Relaxed structures: InGaAlTe3

Biaxial strain was applied to InGaAlTe3 in the (001) plane. Positive strain is tensile. Indices refer to the conventional cell of the ordered crystal (Cm). The atoms and the rest of the lattice relaxed, so that the only stress is the imposed one.

InGaAlTe3 (Cm), +0.8% biaxial strain in the (001) plane, relaxed in HSE06+D3 (VASP):
{"group": "Cm", "cell": {"a": 18.272, "b": 4.192, "c": 10.835, "beta": 105.41}, "sites": [["Al", "2a", 0.2471, 0.5, 0.2934], ["Al", "2a", 0.2573, 0, 0.7086], ["Ga", "2a", 0.0691, 0, 0.0915], ["Ga", "2a", 0.3526, 0, 0.5797], ["In", "2a", 0.1433, 0.5, 0.4211], ["In", "2a", 0.4404, 0.5, 0.9114], ["Te", "2a", 0.0393, 0, 0.3198], ["Te", "2a", 0.1567, 0.5, 0.0589], ["Te", "2a", 0.1634, 0.5, 0.6891], ["Te", "2a", 0.34, 0, 0.3262], ["Te", "2a", 0.3421, 0, 0.9468], ["Te", "2a", 0.4487, 0.5, 0.6536]]}

InGaAlTe3 (Cm), +0.8% biaxial strain in the (001) plane, relaxed in rev-vdW-DF2 (VASP):
{"group": "Cm", "cell": {"a": 17.882, "b": 4.23, "c": 10.761, "beta": 103.56}, "sites": [["Al", "2a", 0.2497, 0.5, 0.2901], ["Al", "2a", 0.2545, 0, 0.712], ["Ga", "2a", 0.0699, 0, 0.0914], ["Ga", "2a", 0.3535, 0, 0.5798], ["In", "2a", 0.1422, 0.5, 0.4215], ["In", "2a", 0.4408, 0.5, 0.9115], ["Te", "2a", 0.0354, 0, 0.3225], ["Te", "2a", 0.1577, 0.5, 0.6927], ["Te", "2a", 0.1605, 0.5, 0.0546], ["Te", "2a", 0.3386, 0, 0.9514], ["Te", "2a", 0.3449, 0, 0.3229], ["Te", "2a", 0.4523, 0.5, 0.6496]]}

InGaAlTe3 (Cm), +0.8% biaxial strain in the (001) plane, relaxed in r2SCAN+D3(BJ) (VASP):
{"group": "Cm", "cell": {"a": 18.096, "b": 4.194, "c": 10.811, "beta": 105.05}, "sites": [["Al", "2a", 0.248, 0.5, 0.2923], ["Al", "2a", 0.2566, 0, 0.7095], ["Ga", "2a", 0.0694, 0, 0.0914], ["Ga", "2a", 0.3531, 0, 0.5814], ["In", "2a", 0.1428, 0.5, 0.4195], ["In", "2a", 0.4409, 0.5, 0.912], ["Te", "2a", 0.0373, 0, 0.3189], ["Te", "2a", 0.1577, 0.5, 0.0576], ["Te", "2a", 0.1616, 0.5, 0.6886], ["Te", "2a", 0.3411, 0, 0.9484], ["Te", "2a", 0.3416, 0, 0.3272], ["Te", "2a", 0.4501, 0.5, 0.6532]]}

InGaAlTe3 (Cm), +1.6% biaxial strain in the (001) plane, relaxed in HSE06+D3 (VASP):
{"group": "Cm", "cell": {"a": 18.419, "b": 4.225, "c": 10.841, "beta": 105.91}, "sites": [["Al", "2a", 0.2464, 0.5, 0.2928], ["Al", "2a", 0.258, 0, 0.7091], ["Ga", "2a", 0.0691, 0, 0.0914], ["Ga", "2a", 0.3516, 0, 0.5795], ["In", "2a", 0.1443, 0.5, 0.4211], ["In", "2a", 0.4401, 0.5, 0.9115], ["Te", "2a", 0.0411, 0, 0.3205], ["Te", "2a", 0.1552, 0.5, 0.0582], ["Te", "2a", 0.1654, 0.5, 0.6897], ["Te", "2a", 0.3383, 0, 0.3257], ["Te", "2a", 0.3436, 0, 0.9475], ["Te", "2a", 0.4468, 0.5, 0.6532]]}

InGaAlTe3 (Cm), +1.6% biaxial strain in the (001) plane, relaxed in rev-vdW-DF2 (VASP):
{"group": "Cm", "cell": {"a": 18.024, "b": 4.264, "c": 10.768, "beta": 104.09}, "sites": [["Al", "2a", 0.2493, 0.5, 0.2898], ["Al", "2a", 0.2551, 0, 0.7121], ["Ga", "2a", 0.0699, 0, 0.0914], ["Ga", "2a", 0.3528, 0, 0.5799], ["In", "2a", 0.143, 0.5, 0.421], ["In", "2a", 0.4404, 0.5, 0.9118], ["Te", "2a", 0.0369, 0, 0.3229], ["Te", "2a", 0.1591, 0.5, 0.0542], ["Te", "2a", 0.1595, 0.5, 0.6926], ["Te", "2a", 0.3399, 0, 0.9518], ["Te", "2a", 0.3434, 0, 0.3228], ["Te", "2a", 0.4508, 0.5, 0.6497]]}

InGaAlTe3 (Cm), +1.6% biaxial strain in the (001) plane, relaxed in r2SCAN+D3(BJ) (VASP):
{"group": "Cm", "cell": {"a": 18.241, "b": 4.227, "c": 10.816, "beta": 105.54}, "sites": [["Al", "2a", 0.2476, 0.5, 0.2917], ["Al", "2a", 0.2571, 0, 0.7099], ["Ga", "2a", 0.0693, 0, 0.0914], ["Ga", "2a", 0.3521, 0, 0.5811], ["In", "2a", 0.1439, 0.5, 0.4194], ["In", "2a", 0.4405, 0.5, 0.9122], ["Te", "2a", 0.0392, 0, 0.3197], ["Te", "2a", 0.1562, 0.5, 0.0569], ["Te", "2a", 0.1633, 0.5, 0.6889], ["Te", "2a", 0.3401, 0, 0.3267], ["Te", "2a", 0.3424, 0, 0.9491], ["Te", "2a", 0.4483, 0.5, 0.653]]}

InGaAlTe3 (Cm), +2.4% biaxial strain in the (001) plane, relaxed in HSE06+D3 (VASP):
{"group": "Cm", "cell": {"a": 18.568, "b": 4.258, "c": 10.868, "beta": 106.55}, "sites": [["Al", "2a", 0.2458, 0.5, 0.2927], ["Al", "2a", 0.2587, 0, 0.7091], ["Ga", "2a", 0.069, 0, 0.0915], ["Ga", "2a", 0.3508, 0, 0.5794], ["In", "2a", 0.1452, 0.5, 0.4209], ["In", "2a", 0.4398, 0.5, 0.9114], ["Te", "2a", 0.0428, 0, 0.3208], ["Te", "2a", 0.1537, 0.5, 0.0581], ["Te", "2a", 0.1674, 0.5, 0.6895], ["Te", "2a", 0.3366, 0, 0.3258], ["Te", "2a", 0.3451, 0, 0.9477], ["Te", "2a", 0.4451, 0.5, 0.6532]]}

InGaAlTe3 (Cm), +2.4% biaxial strain in the (001) plane, relaxed in rev-vdW-DF2 (VASP):
{"group": "Cm", "cell": {"a": 18.167, "b": 4.298, "c": 10.775, "beta": 104.61}, "sites": [["Al", "2a", 0.2489, 0.5, 0.2892], ["Al", "2a", 0.2557, 0, 0.7124], ["Ga", "2a", 0.0698, 0, 0.0914], ["Ga", "2a", 0.3519, 0, 0.5798], ["In", "2a", 0.144, 0.5, 0.4207], ["In", "2a", 0.44, 0.5, 0.912], ["Te", "2a", 0.0387, 0, 0.3235], ["Te", "2a", 0.1576, 0.5, 0.0536], ["Te", "2a", 0.1614, 0.5, 0.6927], ["Te", "2a", 0.3412, 0, 0.9525], ["Te", "2a", 0.342, 0, 0.3226], ["Te", "2a", 0.4489, 0.5, 0.6496]]}

InGaAlTe3 (Cm), +2.4% biaxial strain in the (001) plane, relaxed in r2SCAN+D3(BJ) (VASP):
{"group": "Cm", "cell": {"a": 18.387, "b": 4.26, "c": 10.817, "beta": 106.0}, "sites": [["Al", "2a", 0.247, 0.5, 0.291], ["Al", "2a", 0.2578, 0, 0.7103], ["Ga", "2a", 0.0691, 0, 0.0914], ["Ga", "2a", 0.3513, 0, 0.5809], ["In", "2a", 0.1448, 0.5, 0.4194], ["In", "2a", 0.4403, 0.5, 0.9122], ["Te", "2a", 0.0409, 0, 0.3206], ["Te", "2a", 0.1546, 0.5, 0.0563], ["Te", "2a", 0.1654, 0.5, 0.6895], ["Te", "2a", 0.3384, 0, 0.3261], ["Te", "2a", 0.3439, 0, 0.9498], ["Te", "2a", 0.4466, 0.5, 0.6525]]}

InGaAlTe3 (Cm), +2.4% biaxial strain in the (001) plane, other dimensions held, relaxed in HSE06+D3 (VASP):
{"group": "Cm", "cell": {"a": 18.561, "b": 4.258, "c": 10.876, "beta": 105.39}, "sites": [["Al", "2a", 0.245, 0.5, 0.2924], ["Al", "2a", 0.2595, 0, 0.7095], ["Ga", "2a", 0.0684, 0, 0.0919], ["Ga", "2a", 0.3521, 0, 0.5791], ["In", "2a", 0.1436, 0.5, 0.4214], ["In", "2a", 0.4408, 0.5, 0.9109], ["Te", "2a", 0.0419, 0, 0.3224], ["Te", "2a", 0.1541, 0.5, 0.0596], ["Te", "2a", 0.1681, 0.5, 0.6903], ["Te", "2a", 0.3357, 0, 0.325], ["Te", "2a", 0.3449, 0, 0.9459], ["Te", "2a", 0.446, 0.5, 0.6516]]}

InGaAlTe3 (Cm), +2.4% biaxial strain in the (001) plane, other dimensions held, relaxed in rev-vdW-DF2 (VASP):
{"group": "Cm", "cell": {"a": 18.165, "b": 4.298, "c": 10.769, "beta": 103.34}, "sites": [["Al", "2a", 0.248, 0.5, 0.2886], ["Al", "2a", 0.2566, 0, 0.713], ["Ga", "2a", 0.0691, 0, 0.0919], ["Ga", "2a", 0.3533, 0, 0.5793], ["In", "2a", 0.1423, 0.5, 0.4214], ["In", "2a", 0.441, 0.5, 0.9115], ["Te", "2a", 0.0377, 0, 0.3257], ["Te", "2a", 0.158, 0.5, 0.0548], ["Te", "2a", 0.1622, 0.5, 0.6942], ["Te", "2a", 0.3409, 0, 0.951], ["Te", "2a", 0.341, 0, 0.3211], ["Te", "2a", 0.4499, 0.5, 0.6475]]}

InGaAlTe3 (Cm), +2.4% biaxial strain in the (001) plane, other dimensions held, relaxed in r2SCAN+D3(BJ) (VASP):
{"group": "Cm", "cell": {"a": 18.381, "b": 4.26, "c": 10.822, "beta": 104.87}, "sites": [["Al", "2a", 0.2461, 0.5, 0.2909], ["Al", "2a", 0.2586, 0, 0.7109], ["Ga", "2a", 0.0686, 0, 0.0919], ["Ga", "2a", 0.3523, 0, 0.5803], ["In", "2a", 0.1433, 0.5, 0.4201], ["In", "2a", 0.4413, 0.5, 0.9116], ["Te", "2a", 0.04, 0, 0.3223], ["Te", "2a", 0.1551, 0.5, 0.0579], ["Te", "2a", 0.1661, 0.5, 0.6906], ["Te", "2a", 0.3376, 0, 0.325], ["Te", "2a", 0.3438, 0, 0.9481], ["Te", "2a", 0.4473, 0.5, 0.6506]]}
